Relaxed structures: I-42d AgGaSe2(101) on P42/ncm AuI(001)

2 cells of AgGaSe2(101) on 4 of AuI(001), with [010] along [110]; the film is strained by +1.1% and −3.1% in the plane and +0.8% along its normal. The learned potential PET-MAD placed the film on the substrate, for up to three pairs of terminations. DFT then relaxed up to 6 Å on each side of the interface, with the rest of the substrate held and the rest of the film rigid, and the same atoms of each slab alone.

The interface (20 Ag, 24 Au, 20 Ga, 24 I and 40 Se atoms), relaxed in r2SCAN+rVV10:
128
Lattice="4.2777 4.2777 0 -8.5554 8.5554 0 0 0 60.48" pbc="T T F"
I 0 2.143 7.127
I -4.277 6.42 7.127
I 0 6.42 7.127
I -4.277 10.698 7.127
Au 1.066 1.072 9.291
Au -1.066 3.21 9.292
Au -3.212 5.349 9.291
Au 1.066 5.349 9.291
Au -5.343 7.488 9.292
Au -1.066 7.488 9.292
Au -3.211 9.627 9.291
Au -5.343 11.765 9.292
I -2.139 4.278 11.452
I 2.139 4.278 11.452
I -6.417 8.555 11.452
I -2.139 8.555 11.452
I 0 2.139 14.159
I -4.278 6.416 14.159
I 0 6.417 14.159
I -4.278 10.694 14.159
Au -1.069 1.069 16.306
Au -3.208 3.208 16.306
Au 1.069 3.208 16.306
Au -5.347 5.347 16.306
Au -1.069 5.347 16.306
Au -7.486 7.486 16.306
Au -3.208 7.486 16.306
Au -5.347 9.625 16.306
I -2.139 4.278 18.452
I 2.139 4.278 18.452
I -6.417 8.555 18.452
I -2.139 8.555 18.452
I -0.097 2.258 21.075
I -4.189 6.322 21.155
I -4.158 10.619 21.217
I -0.04 6.445 21.3
Au 1.069 1.197 23.149
Au -1.079 3.247 23.324
Au -5.25 7.446 23.266
Au -5.264 11.81 23.27
Au -3.201 5.302 23.382
Au 1.112 5.34 23.381
Au -3.124 9.583 23.418
Au -1.106 7.47 23.484
I -6.399 8.679 25.25
I 2.261 4.239 25.477
I -2.108 4.258 25.542
I -2.068 8.633 25.677
Se 0.351 5.444 28.254
Se -5.921 7.386 28.285
Ag -3.485 7.918 28.354
Ag -1.495 1.543 28.595
Ag 0.801 7.647 29.518
Ag -5.554 9.643 29.462
Se 0.517 2.01 29.984
Se -1.682 8.4 30.051
Ga 0.21 4.416 30.374
Ga -6.185 6.512 30.45
Se -4.221 11.142 31.087
Se -2.064 4.697 31.176
Ga -0.347 0.592 31.764
Ga -2.515 6.974 31.803
Se 1.593 5.034 32.262
Se -4.838 7.215 32.314
Ag -2.991 3.227 33.149
Ag -5.124 9.748 33.108
Se 0.877 1.157 33.771
Se -1.261 7.574 33.771
Ag 0.835 3.71 34.413
Ag -5.582 5.848 34.413
Se -1.646 3.977 35.27
Se -3.785 10.393 35.27
Ga -1.838 6.323 35.749
Ga -8.255 8.462 35.749
Se 2.303 4.55 36.42
Se -4.113 6.689 36.42
Ga -2.343 2.549 37.085
Ga -4.482 8.965 37.085
Se -0.409 7.016 37.568
Se -6.826 9.154 37.568
Ag 1.466 3.076 38.427
Ag -4.95 5.215 38.427
Se -1.087 3.122 39.062
Se -3.226 9.539 39.062
Ag -1.13 5.674 39.705
Ag -7.546 7.813 39.705
Se 2.806 3.803 40.561
Se -3.61 5.942 40.561
Ga -1.664 1.871 41.04
Ga -3.803 8.288 41.04
Se 0.338 6.515 41.711
Se -6.078 8.654 41.711
Ga 2.109 2.375 42.377
Ga -4.308 4.514 42.377
Se -0.235 2.564 42.859
Se -2.374 8.98 42.859
Ag -0.499 5.041 43.718
Ag -6.915 7.18 43.718
Se -3.052 5.087 44.354
Se -5.191 11.503 44.354
Ag -0.956 1.223 44.996
Ag -3.095 7.639 44.996
Se 0.841 5.768 45.853
Se -5.575 7.906 45.853
Ga -3.629 3.836 46.332
Ga -5.768 10.253 46.332
Se 0.512 2.063 47.003
Se -1.626 8.48 47.003
Ga 0.144 4.34 47.668
Ga -6.273 6.478 47.668
Se -2.2 4.529 48.151
Se -4.339 10.945 48.151
Ag -0.334 0.608 49.064
Ag -2.473 7.025 49.064
Se 1.365 4.891 49.648
Se -5.051 7.03 49.648
Ag -2.684 3.148 50.32
Ag -4.823 9.565 50.32
Se 1.171 1.358 51.087
Se -0.967 7.775 51.087
Ga 0.751 3.708 51.685
Ga -5.665 5.847 51.685
Ga -2.191 6.16 52.284
Ga -4.33 12.576 52.284
Se -1.485 3.929 52.522
Se -3.624 10.345 52.522
Se 2.238 4.523 53.356
Se -4.178 6.662 53.356

The strained slab of I-42d AgGaSe2(101) alone (20 Ag, 20 Ga and 40 Se atoms), relaxed in r2SCAN+rVV10:
80
Lattice="4.2777 4.2777 0 -8.5554 8.5554 0 0 0 38.4" pbc="T T F"
Se 0.436 5.332 6.615
Se -5.981 7.471 6.612
Ag 2.804 5.675 7.17
Ag -3.614 7.816 7.168
Ag 0.804 7.531 7.935
Ag -5.611 9.671 7.933
Se 0.519 2.017 8.498
Se -1.624 8.434 8.496
Ga 0.196 4.428 8.793
Ga -6.219 6.568 8.793
Se -2.091 4.733 9.543
Se -4.23 11.149 9.541
Ga -0.38 0.591 10.238
Ga -2.52 7.008 10.238
Se 1.558 5.069 10.709
Se -4.859 7.209 10.711
Ag -2.971 3.293 11.551
Ag -5.11 9.711 11.55
Se 0.887 1.163 12.202
Se -1.252 7.58 12.202
Ag 0.845 3.716 12.845
Ag -5.572 5.854 12.845
Se -1.636 3.983 13.701
Se -3.775 10.399 13.701
Ga -1.829 6.329 14.18
Ga -8.245 8.468 14.18
Se 2.313 4.556 14.851
Se -4.104 6.695 14.851
Ga -2.334 2.555 15.517
Ga -4.472 8.971 15.517
Se -0.4 7.021 15.999
Se -6.816 9.16 15.999
Ag 1.476 3.082 16.859
Ag -4.941 5.221 16.859
Se -1.078 3.128 17.494
Se -3.217 9.545 17.494
Ag -1.12 5.68 18.136
Ag -7.537 7.819 18.136
Se 2.816 3.809 18.993
Se -3.601 5.948 18.993
Ga -1.655 1.877 19.472
Ga -3.793 8.294 19.472
Se 0.348 6.521 20.143
Se -6.069 8.66 20.143
Ga 2.118 2.381 20.808
Ga -4.298 4.52 20.808
Se -0.226 2.57 21.291
Se -2.365 8.986 21.291
Ag -0.489 5.047 22.15
Ag -6.906 7.186 22.15
Se -3.043 5.093 22.785
Se -5.181 11.509 22.785
Ag -0.946 1.229 23.428
Ag -3.085 7.645 23.428
Se 0.851 5.774 24.285
Se -5.566 7.912 24.285
Ga -3.619 3.842 24.764
Ga -5.758 10.259 24.764
Se 0.522 2.069 25.435
Se -1.617 8.486 25.435
Ga 0.153 4.346 26.1
Ga -6.263 6.484 26.1
Se -2.191 4.535 26.582
Se -4.329 10.951 26.582
Ag -0.324 0.614 27.495
Ag -2.463 7.031 27.495
Se 1.375 4.897 28.08
Se -5.042 7.036 28.08
Ag -2.674 3.154 28.751
Ag -4.813 9.571 28.751
Se 1.181 1.364 29.519
Se -0.958 7.781 29.519
Ga 0.761 3.714 30.116
Ga -5.656 5.853 30.116
Ga -2.181 6.166 30.716
Ga -4.32 12.582 30.716
Se -1.475 3.935 30.954
Se -3.614 10.351 30.954
Se 2.248 4.529 31.788
Se -4.169 6.668 31.788

The interface (20 Ag, 24 Au, 20 Ga, 24 I and 40 Se atoms), relaxed in r2SCAN+rVV10:
128
Lattice="4.2777 4.2777 0 -8.5554 8.5554 0 0 0 60.48" pbc="T T F"
I 0 2.143 7.011
I -4.277 6.42 7.011
I 0 6.42 7.011
I -4.277 10.698 7.011
Au 1.066 1.072 9.176
Au -1.066 3.21 9.177
Au -3.212 5.349 9.176
Au 1.066 5.349 9.176
Au -5.343 7.488 9.177
Au -1.066 7.488 9.177
Au -3.211 9.627 9.176
Au -5.343 11.765 9.177
I -2.139 4.278 11.337
I 2.139 4.278 11.337
I -6.417 8.555 11.337
I -2.139 8.555 11.337
I 0 2.139 14.044
I -4.278 6.416 14.044
I 0 6.417 14.044
I -4.278 10.694 14.044
Au -1.069 1.069 16.19
Au -3.208 3.208 16.19
Au 1.069 3.208 16.19
Au -5.347 5.347 16.19
Au -1.069 5.347 16.19
Au -7.486 7.486 16.19
Au -3.208 7.486 16.19
Au -5.347 9.625 16.19
I -2.139 4.278 18.336
I 2.139 4.278 18.336
I -6.417 8.555 18.336
I -2.139 8.555 18.336
I -0.022 2.152 21.027
I -4.213 6.326 20.988
I 0.042 6.376 21.135
I -4.32 10.687 21.112
Au -5.332 7.374 23.106
Au 1.034 1.052 23.159
Au -1.048 3.203 23.21
Au -3.175 5.301 23.185
Au -3.23 9.55 23.209
Au 3.168 3.193 23.27
Au 1.108 5.324 23.299
Au -1.06 7.466 23.255
I -6.425 8.434 25.222
I -2.102 4.282 25.364
I -2.175 8.527 25.388
I 2.157 4.252 25.477
Se 0.03 7.656 28.338
Se -6.353 9.858 28.396
Se -0.578 3.957 29.139
Se -2.712 10.392 29.107
Ga 1.655 3.29 29.437
Ga -4.765 5.389 29.364
Ga -0.825 6.18 29.988
Ga -7.215 8.335 29.996
Se -3.169 6.64 30.545
Se 3.279 4.535 30.581
Ag -3.483 9.235 31.322
Ag -1.391 2.84 31.356
Se 0.364 6.784 32.013
Se -6.015 8.918 32.022
Ag 2.555 2.964 32.551
Ag -3.858 5.105 32.558
Se 0.036 3.2 33.512
Se -2.103 9.617 33.512
Ga -0.157 5.546 33.991
Ga -6.573 7.685 33.991
Se -2.432 5.912 34.662
Se -4.571 12.329 34.662
Ga -0.662 1.772 35.328
Ga -2.801 8.189 35.328
Se 1.272 6.239 35.81
Se -5.145 8.378 35.81
Ag -3.269 4.439 36.67
Ag -5.408 10.855 36.67
Se 0.594 2.345 37.305
Se -1.545 8.762 37.305
Ag 0.551 4.898 37.947
Ag -5.865 7.037 37.947
Se -1.929 5.165 38.804
Se -4.068 11.582 38.804
Ga 0.017 1.095 39.283
Ga -2.122 7.511 39.283
Se 2.02 5.738 39.954
Se -4.397 7.877 39.954
Ga -2.627 3.737 40.619
Ga -4.766 10.153 40.619
Se 1.446 1.787 41.102
Se -0.693 8.204 41.102
Ag 1.183 4.264 41.961
Ag -5.234 6.403 41.961
Se -1.371 4.31 42.596
Se -3.51 10.727 42.596
Ag -1.413 6.863 43.239
Ag -7.83 9.002 43.239
Se 2.523 4.991 44.095
Se -3.894 7.13 44.095
Ga -1.948 3.059 44.574
Ga -4.087 9.476 44.574
Se 0.055 7.703 45.245
Se -6.362 9.842 45.245
Ga 1.825 3.563 45.911
Ga -4.591 5.702 45.911
Se -0.519 3.752 46.393
Se -2.658 10.168 46.393
Ag -0.782 6.229 47.253
Ag -7.199 8.368 47.253
Se 3.081 4.136 47.888
Se -3.336 6.275 47.888
Ag -1.239 2.411 48.53
Ag -3.378 8.827 48.53
Se 0.552 6.956 49.39
Se -5.865 9.095 49.39
Ga 2.495 2.882 49.855
Ga -3.921 5.021 49.855
Se 0.213 3.302 50.536
Se -1.925 9.718 50.536
Ga -0.088 5.584 51.298
Ga -6.505 7.722 51.298
Se -2.498 5.908 51.602
Se -4.637 12.325 51.602
Ag -1.261 1.923 52.148
Ag -3.4 8.339 52.148
Ag -3.119 3.915 52.924
Ag -5.258 10.332 52.924
Se 0.818 5.822 53.475
Se -5.599 7.961 53.475

The strained slab of I-42d AgGaSe2(101) alone (20 Ag, 20 Ga and 40 Se atoms), relaxed in r2SCAN+rVV10:
80
Lattice="4.2777 4.2777 0 -8.5554 8.5554 0 0 0 38.4" pbc="T T F"
Se 0.033 7.646 6.617
Se -6.383 9.785 6.617
Se -0.566 3.918 7.451
Se -2.705 10.335 7.45
Ga 1.667 3.218 7.685
Ga -4.75 5.357 7.685
Ga -0.791 6.156 8.281
Ga -7.208 8.295 8.281
Se 3.278 4.449 8.876
Se -3.138 6.588 8.877
Ag -1.353 2.739 9.663
Ag -3.492 9.156 9.662
Se 0.394 6.772 10.319
Se -6.022 8.911 10.319
Ag 2.553 2.935 10.903
Ag -3.863 5.074 10.904
Se 0.05 3.2 11.82
Se -2.089 9.617 11.82
Ga -0.143 5.546 12.299
Ga -6.559 7.685 12.299
Se -2.418 5.912 12.97
Se -4.557 12.329 12.97
Ga -0.648 1.772 13.635
Ga -2.787 8.189 13.635
Se 1.286 6.239 14.118
Se -5.13 8.378 14.118
Ag -3.255 4.438 14.977
Ag -5.394 10.855 14.977
Se 0.608 2.345 15.613
Se -1.531 8.762 15.613
Ag 0.566 4.898 16.255
Ag -5.851 7.037 16.255
Se -1.915 5.165 17.112
Se -4.054 11.582 17.112
Ga 0.031 1.095 17.591
Ga -2.108 7.511 17.591
Se 2.034 5.738 18.262
Se -4.383 7.877 18.262
Ga -2.612 3.737 18.927
Ga -4.751 10.153 18.927
Se 1.46 1.787 19.41
Se -0.679 8.204 19.41
Ag 1.197 4.264 20.269
Ag -5.22 6.403 20.269
Se -1.357 4.31 20.904
Se -3.496 10.727 20.904
Ag -1.399 6.862 21.547
Ag -7.816 9.001 21.547
Se 2.537 4.991 22.403
Se -3.88 7.13 22.403
Ga -1.933 3.059 22.882
Ga -4.072 9.476 22.882
Se 0.069 7.703 23.553
Se -6.348 9.842 23.553
Ga 1.839 3.563 24.219
Ga -4.577 5.702 24.219
Se -0.505 3.752 24.701
Se -2.644 10.168 24.701
Ag -0.768 6.229 25.56
Ag -7.185 8.368 25.56
Se 3.095 4.136 26.196
Se -3.322 6.275 26.196
Ag -1.225 2.411 26.838
Ag -3.364 8.827 26.838
Se 0.566 6.956 27.698
Se -5.851 9.095 27.698
Ga 2.509 2.882 28.163
Ga -3.907 5.02 28.163
Se 0.228 3.302 28.844
Se -1.911 9.718 28.844
Ga -0.074 5.583 29.606
Ga -6.49 7.722 29.606
Se -2.484 5.908 29.91
Se -4.623 12.325 29.91
Ag -1.247 1.923 30.456
Ag -3.386 8.339 30.456
Ag -3.105 3.915 31.232
Ag -5.244 10.332 31.232
Se 0.832 5.822 31.783
Se -5.585 7.961 31.783
